Relaxed structures from a DFT study of N on Se's site beside a vacancy of Se in the same plane in free-standing monolayer 2H-WSe2

They can include metastable forms and reference structures, such as a clean host or a free molecule. Learned potentials proposed many of the starting structures, and made any amorphous part.

A slab (NSe70W36, charge -2, net moment 1 μB), relaxed in HSE06:
107
Lattice="19.7233 0 0 -9.8616 17.0809 0 0 0 19" pbc="T T F"
Se 0.033 1.853 7.606
Se -1.648 4.709 7.756
Se 16.424 1.879 7.874
Se 0.014 7.593 7.939
Se 3.291 1.916 7.954
Se 6.574 1.912 8.041
Se 13.16 1.908 8.021
Se 1.601 4.758 7.953
Se 4.916 4.76 8.04
Se 14.821 4.771 7.979
Se -3.296 7.582 7.957
Se 3.283 7.578 8.044
Se 13.144 7.586 8.04
Se -4.933 10.431 8.026
Se 1.651 10.434 8.038
Se -1.639 10.466 7.994
Se -6.572 13.274 8.02
Se -3.284 13.296 8.026
Se 0.009 13.298 8.037
Se 6.57 13.27 8.041
Se 9.858 13.254 8.022
Se -8.22 16.106 7.955
Se -4.922 16.135 8.002
Se -1.637 16.145 8.042
Se 1.65 16.141 8.045
Se 4.93 16.125 8.009
Se 8.223 16.104 7.953
Se 9.866 1.91 8.059
Se 11.512 4.749 8.054
Se 8.214 4.751 8.078
Se 6.566 7.586 8.081
Se 9.857 7.584 8.079
Se 4.928 10.426 8.07
Se 8.21 10.421 8.072
Se 11.503 10.424 8.056
Se 3.292 13.281 8.054
W -1.522 2.789 9.385
W -0.007 0.148 9.517
W 1.478 2.763 9.507
W -3.115 5.665 9.546
W -0.19 5.687 9.528
W 3.265 0.016 9.618
W 16.467 0.039 9.608
W 14.871 2.866 9.616
W -1.636 8.532 9.61
W 6.56 0.006 9.689
W 9.869 0.008 9.709
W 13.177 0.012 9.684
W 8.211 2.845 9.721
W 4.896 2.856 9.674
W 11.533 2.851 9.706
W 3.232 5.669 9.673
W 6.55 5.684 9.73
W 9.874 5.685 9.734
W 13.188 5.691 9.684
W -4.908 8.517 9.672
W 1.614 8.511 9.675
W 4.907 8.527 9.729
W 8.213 8.532 9.741
W 11.518 8.532 9.721
W -6.566 11.386 9.697
W -3.283 11.386 9.675
W -0.003 11.386 9.682
W 3.28 11.382 9.716
W 6.57 11.389 9.725
W 9.863 11.383 9.713
W -4.939 14.245 9.677
W -1.643 14.241 9.693
W 1.65 14.242 9.705
W 4.943 14.249 9.698
W 8.232 14.237 9.667
W 11.494 14.23 9.659
N -0.047 1.915 10.439
Se 16.64 2.015 11.219
Se 1.399 4.643 11.21
Se 3.136 1.928 11.257
Se 13.245 1.929 11.322
Se 14.976 4.751 11.261
Se -3.198 7.501 11.279
Se -0.085 7.487 11.285
Se -4.907 10.415 11.34
Se -1.646 10.401 11.314
Se 1.615 10.405 11.349
Se -6.586 13.309 11.34
Se -3.297 13.286 11.339
Se 9.866 13.313 11.343
Se -8.294 16.219 11.25
Se -4.983 16.159 11.321
Se 4.999 16.186 11.323
Se 8.284 16.236 11.256
Se 6.526 1.9 11.354
Se 9.88 1.903 11.37
Se 4.854 4.724 11.356
Se 8.209 4.737 11.387
Se 11.562 4.74 11.371
Se 3.224 7.544 11.356
Se 6.551 7.579 11.394
Se 9.876 7.585 11.392
Se 13.195 7.573 11.356
Se 4.916 10.434 11.383
Se 8.219 10.445 11.387
Se 11.521 10.442 11.37
Se -0.003 13.281 11.352
Se 3.297 13.297 11.364
Se 6.596 13.321 11.359
Se -1.656 16.139 11.355
Se 1.672 16.15 11.358

A slab (NSe70W36, charge +1), relaxed in rev-vdW-DF2:
107
Lattice="19.8263 0 0 -9.9132 17.1701 0 0 0 19" pbc="T T F"
Se -0.018 1.906 7.609
Se -1.671 4.781 7.685
Se 3.322 1.915 7.921
Se 16.536 1.911 7.884
Se 1.64 4.806 7.888
Se 14.875 4.798 7.922
Se -3.322 7.621 7.913
Se 0.012 7.62 7.906
Se -8.257 16.2 7.932
Se 6.625 1.914 7.988
Se 9.916 1.919 8.012
Se 13.222 1.918 7.987
Se 4.943 4.783 8
Se 8.257 4.78 8.027
Se 11.566 4.777 8.008
Se 3.31 7.638 7.988
Se 6.607 7.631 8.03
Se 9.904 7.631 8.029
Se 13.204 7.633 7.991
Se -4.963 10.488 7.982
Se -1.65 10.504 7.959
Se 1.659 10.491 7.991
Se 4.957 10.487 8.025
Se 8.254 10.489 8.027
Se 11.558 10.488 8.012
Se -6.603 13.346 7.989
Se 6.604 13.348 8.014
Se 9.905 13.343 7.995
Se -3.297 13.354 7.984
Se 0.007 13.359 7.995
Se 3.306 13.351 8.013
Se -4.938 16.21 7.962
Se -1.642 16.223 7.999
Se 1.654 16.22 8.002
Se 4.945 16.209 7.974
Se 8.255 16.215 7.955
W -1.532 2.944 9.419
W 0.013 0.143 9.54
W 1.494 2.809 9.485
W -0.136 5.638 9.49
W -3.187 5.661 9.511
W 3.294 0.013 9.605
W 16.526 0.036 9.62
W 4.945 2.854 9.648
W 14.952 2.885 9.6
W -1.65 8.549 9.592
W -4.943 8.564 9.648
W 1.633 8.555 9.649
W 11.557 14.318 9.649
W 6.599 0.006 9.666
W 9.92 0.008 9.686
W 13.236 0.012 9.669
W 8.255 2.865 9.694
W 11.582 2.871 9.684
W 3.243 5.725 9.65
W 6.584 5.718 9.703
W 9.923 5.721 9.707
W 13.253 5.724 9.662
W 4.941 8.571 9.702
W 8.256 8.588 9.715
W 11.57 8.582 9.695
W -6.603 11.444 9.678
W -3.303 11.435 9.657
W -0.004 11.436 9.663
W 3.296 11.44 9.694
W 6.606 11.448 9.707
W 9.912 11.452 9.696
W -4.952 14.314 9.661
W -1.651 14.307 9.673
W 1.653 14.312 9.686
W 4.962 14.324 9.685
W 8.266 14.342 9.666
N -0.067 1.975 10.378
Se 3.176 1.936 11.246
Se 16.716 2.029 11.215
Se 1.441 4.681 11.219
Se 13.298 1.942 11.322
Se 4.883 4.749 11.344
Se 15.027 4.776 11.27
Se -3.239 7.523 11.259
Se -0.066 7.496 11.252
Se -1.654 10.437 11.316
Se -4.937 10.466 11.343
Se -3.307 13.344 11.345
Se -6.61 13.374 11.341
Se -4.99 16.234 11.327
Se -8.307 16.297 11.268
Se 4.99 16.26 11.345
Se 8.305 16.329 11.275
Se 6.578 1.906 11.356
Se 9.926 1.914 11.369
Se 8.252 4.767 11.381
Se 11.612 4.771 11.367
Se 3.252 7.603 11.358
Se 6.591 7.623 11.39
Se 9.923 7.63 11.388
Se 13.252 7.62 11.354
Se 1.625 10.456 11.35
Se 4.942 10.487 11.383
Se 8.262 10.504 11.391
Se 11.578 10.498 11.372
Se -0.006 13.341 11.355
Se 3.305 13.361 11.368
Se 6.62 13.386 11.365
Se 9.919 13.389 11.352
Se -1.66 16.219 11.354
Se 1.67 16.229 11.361

A slab (NSe70W36, net moment 1 μB), relaxed in rev-vdW-DF2:
107
Lattice="19.8263 0 0 -9.9132 17.1701 0 0 0 19" pbc="T T F"
Se -0.017 1.897 7.61
Se -1.669 4.766 7.703
Se 3.318 1.914 7.916
Se 16.533 1.912 7.877
Se 1.634 4.798 7.887
Se 14.88 4.796 7.928
Se -3.319 7.617 7.92
Se 0.011 7.615 7.912
Se -8.264 16.203 7.935
Se 8.259 16.207 7.944
Se 6.617 1.916 7.993
Se 9.917 1.918 8.013
Se 13.224 1.916 7.983
Se 4.944 4.784 7.998
Se 8.257 4.778 8.028
Se 11.566 4.777 8.01
Se 3.306 7.63 7.995
Se 6.605 7.631 8.033
Se 9.906 7.63 8.032
Se 13.207 7.632 7.996
Se -4.962 10.488 7.988
Se -1.649 10.502 7.965
Se 1.659 10.488 7.995
Se 4.957 10.487 8.028
Se 8.255 10.487 8.031
Se 11.559 10.488 8.017
Se -6.606 13.346 7.989
Se 6.606 13.348 8.011
Se 9.907 13.342 7.995
Se -3.299 13.355 7.99
Se 0.008 13.358 7.999
Se 3.309 13.351 8.015
Se -4.941 16.211 7.964
Se -1.643 16.222 8
Se 1.657 16.221 8.005
Se 4.953 16.213 7.975
W -1.522 2.907 9.419
W -0.004 0.148 9.535
W 1.502 2.811 9.484
W -0.138 5.64 9.498
W -3.178 5.664 9.521
W 3.291 0.013 9.606
W 16.543 0.038 9.613
W 4.931 2.861 9.648
W 14.941 2.889 9.6
W -1.651 8.547 9.598
W 6.6 0.004 9.667
W 9.92 0.007 9.686
W 13.24 0.013 9.668
W 8.255 2.862 9.695
W 11.588 2.869 9.683
W 3.244 5.709 9.65
W 6.586 5.717 9.703
W 9.921 5.72 9.708
W 13.253 5.723 9.665
W -4.941 8.562 9.653
W 1.63 8.554 9.652
W 4.938 8.572 9.704
W 8.255 8.584 9.717
W 11.572 8.582 9.699
W -6.603 11.446 9.681
W -3.301 11.435 9.661
W -0.002 11.435 9.667
W 3.296 11.439 9.696
W 6.607 11.451 9.708
W 9.912 11.453 9.698
W -8.268 14.32 9.651
W -4.958 14.315 9.663
W -1.651 14.308 9.676
W 1.656 14.312 9.687
W 4.965 14.326 9.684
W 8.269 14.334 9.664
N -0.054 1.975 10.406
Se 16.715 2.032 11.215
Se 1.44 4.67 11.225
Se 3.167 1.935 11.25
Se 13.301 1.94 11.324
Se 4.884 4.749 11.346
Se 15.026 4.773 11.273
Se -3.236 7.523 11.27
Se -0.066 7.493 11.258
Se -1.653 10.437 11.319
Se -4.937 10.466 11.346
Se -3.309 13.347 11.345
Se -6.615 13.376 11.345
Se -4.993 16.238 11.327
Se -8.317 16.305 11.267
Se 5.004 16.266 11.338
Se 8.312 16.326 11.278
Se 6.57 1.908 11.351
Se 9.928 1.914 11.367
Se 8.251 4.764 11.381
Se 11.612 4.769 11.367
Se 3.251 7.593 11.355
Se 6.589 7.621 11.39
Se 9.923 7.629 11.389
Se 13.254 7.618 11.356
Se 1.626 10.455 11.352
Se 4.943 10.488 11.383
Se 8.262 10.503 11.39
Se 11.577 10.499 11.373
Se -0.003 13.343 11.355
Se 3.31 13.362 11.367
Se 6.624 13.389 11.366
Se 9.919 13.39 11.353
Se -1.661 16.22 11.355
Se 1.674 16.231 11.359

A slab (NSe70W36, charge -1), relaxed in rev-vdW-DF2:
107
Lattice="19.8263 0 0 -9.9132 17.1701 0 0 0 19" pbc="T T F"
Se -0.012 1.884 7.606
Se -1.667 4.742 7.723
Se 3.314 1.918 7.916
Se 16.532 1.913 7.871
Se 1.628 4.789 7.89
Se 14.883 4.797 7.94
Se -3.316 7.61 7.93
Se 0.008 7.606 7.924
Se -8.272 16.204 7.937
Se 8.267 16.204 7.936
Se 6.612 1.917 7.997
Se 9.917 1.918 8.018
Se 13.225 1.916 7.981
Se 4.948 4.785 7.995
Se 8.258 4.777 8.033
Se 11.568 4.777 8.015
Se 3.304 7.623 8.002
Se 6.604 7.631 8.039
Se 9.907 7.63 8.04
Se 13.209 7.633 8.004
Se -4.961 10.486 7.998
Se -1.649 10.5 7.973
Se 1.658 10.484 8.003
Se 4.957 10.486 8.034
Se 8.255 10.486 8.038
Se 11.561 10.488 8.024
Se -6.61 13.348 7.994
Se 6.609 13.349 8.013
Se 9.909 13.339 7.999
Se -3.302 13.355 7.997
Se 0.008 13.357 8.006
Se 3.311 13.35 8.02
Se -4.947 16.214 7.969
Se -1.645 16.222 8.005
Se 1.659 16.22 8.009
Se 4.961 16.215 7.978
W -1.503 2.862 9.422
W -0.011 0.159 9.532
W 1.504 2.812 9.484
W -0.145 5.637 9.512
W -3.163 5.666 9.534
W 3.285 0.016 9.608
W 16.557 0.037 9.607
W 4.925 2.868 9.649
W 14.93 2.895 9.602
W -1.652 8.548 9.608
W 6.597 0.005 9.67
W 9.92 0.005 9.689
W 13.245 0.015 9.669
W 8.254 2.86 9.698
W 11.591 2.866 9.685
W 3.251 5.697 9.652
W 6.586 5.716 9.706
W 9.922 5.719 9.713
W 13.252 5.724 9.67
W 1.628 8.549 9.659
W -4.937 8.56 9.662
W 4.936 8.572 9.708
W 8.255 8.582 9.722
W 11.573 8.582 9.706
W -6.603 11.448 9.689
W -3.3 11.436 9.668
W -0.002 11.434 9.673
W 3.296 11.439 9.701
W 6.607 11.454 9.712
W 9.913 11.451 9.703
W -4.963 14.317 9.668
W -1.651 14.309 9.681
W 1.658 14.312 9.691
W 4.968 14.327 9.686
W 8.274 14.33 9.666
W 11.556 14.32 9.656
N -0.046 1.976 10.447
Se 16.715 2.036 11.211
Se 1.444 4.658 11.234
Se 3.156 1.941 11.254
Se 13.303 1.939 11.327
Se 15.027 4.773 11.278
Se -3.232 7.522 11.285
Se -0.068 7.488 11.269
Se -1.652 10.439 11.326
Se -3.312 13.35 11.349
Se -5.001 16.244 11.328
Se -8.329 16.314 11.271
Se 5.017 16.272 11.334
Se 8.324 16.329 11.284
Se 6.563 1.91 11.353
Se 9.929 1.913 11.368
Se 4.886 4.749 11.351
Se 8.251 4.762 11.384
Se 11.613 4.766 11.371
Se 3.25 7.582 11.357
Se 6.587 7.619 11.393
Se 9.923 7.627 11.394
Se 13.255 7.617 11.363
Se -4.936 10.467 11.352
Se 1.627 10.452 11.357
Se 4.944 10.488 11.386
Se 8.261 10.502 11.394
Se 11.577 10.5 11.38
Se -0.002 13.344 11.359
Se -6.619 13.381 11.352
Se 3.314 13.364 11.37
Se 6.628 13.394 11.369
Se 9.918 13.39 11.357
Se -1.663 16.222 11.358
Se 1.678 16.233 11.36

A slab (NSe70W36, charge -2, net moment 1 μB), relaxed in rev-vdW-DF2:
107
Lattice="19.8263 0 0 -9.9132 17.1701 0 0 0 19" pbc="T T F"
Se 0.023 1.867 7.587
Se -1.66 4.738 7.725
Se 3.312 1.924 7.928
Se 16.521 1.894 7.859
Se 1.609 4.788 7.931
Se -3.311 7.624 7.94
Se 0.01 7.629 7.926
Se -8.267 16.191 7.938
Se 8.266 16.188 7.938
Se 6.61 1.92 8.018
Se 9.918 1.919 8.037
Se 13.231 1.917 7.998
Se 4.939 4.784 8.019
Se 11.572 4.772 8.031
Se 14.898 4.797 7.961
Se 3.297 7.619 8.025
Se 13.215 7.627 8.02
Se -4.958 10.488 8.008
Se -1.648 10.517 7.977
Se 1.658 10.488 8.019
Se 11.564 10.48 8.038
Se -6.605 13.344 8
Se 6.603 13.341 8.024
Se 9.909 13.327 8.006
Se -3.301 13.363 8.007
Se 0.01 13.365 8.019
Se 3.309 13.35 8.036
Se -4.948 16.218 7.981
Se -1.644 16.227 8.021
Se 1.659 16.223 8.025
Se 4.958 16.21 7.99
Se 8.256 4.775 8.056
Se 6.599 7.626 8.062
Se 9.909 7.624 8.06
Se 4.952 10.481 8.053
Se 8.252 10.477 8.055
W -1.522 2.823 9.389
W -0.009 0.155 9.523
W 1.492 2.781 9.499
W -3.125 5.694 9.549
W -0.197 5.703 9.533
W 3.283 0.018 9.615
W 16.553 0.042 9.611
W 14.949 2.877 9.614
W -1.645 8.576 9.616
W 6.595 0.005 9.686
W 9.921 0.007 9.707
W 13.246 0.013 9.684
W 4.923 2.866 9.671
W 8.255 2.859 9.718
W 11.595 2.863 9.703
W 3.245 5.698 9.673
W 6.583 5.712 9.729
W 9.925 5.712 9.732
W 13.254 5.718 9.683
W -4.932 8.565 9.672
W 1.62 8.557 9.677
W 4.93 8.57 9.73
W 8.255 8.576 9.741
W 11.579 8.577 9.721
W -6.599 11.448 9.699
W -3.298 11.445 9.678
W -0.004 11.444 9.686
W 3.294 11.442 9.719
W 6.603 11.45 9.728
W 9.914 11.445 9.715
W -4.963 14.319 9.677
W -1.651 14.314 9.694
W 1.658 14.316 9.707
W 4.968 14.326 9.701
W 8.272 14.314 9.671
W 11.558 14.306 9.661
N -0.049 1.937 10.445
Se 16.736 2.037 11.234
Se 1.405 4.662 11.228
Se 3.153 1.938 11.273
Se 13.316 1.939 11.341
Se 15.053 4.776 11.278
Se -3.22 7.54 11.303
Se -0.083 7.52 11.305
Se -1.654 10.454 11.34
Se -5.009 16.245 11.339
Se -8.336 16.305 11.27
Se 5.024 16.275 11.346
Se 8.326 16.322 11.278
Se 6.562 1.908 11.372
Se 9.932 1.913 11.387
Se 4.878 4.745 11.373
Se 8.251 4.76 11.404
Se 11.621 4.762 11.39
Se 3.239 7.582 11.376
Se 6.585 7.617 11.413
Se 9.928 7.623 11.41
Se 13.265 7.611 11.375
Se -4.933 10.471 11.362
Se 1.623 10.459 11.373
Se 4.941 10.488 11.404
Se 8.262 10.499 11.407
Se 11.581 10.497 11.391
Se -6.618 13.38 11.362
Se -3.314 13.356 11.36
Se -0.003 13.35 11.373
Se 3.314 13.368 11.386
Se 6.628 13.392 11.382
Se 9.919 13.384 11.365
Se -1.664 16.223 11.373
Se 1.681 16.235 11.377
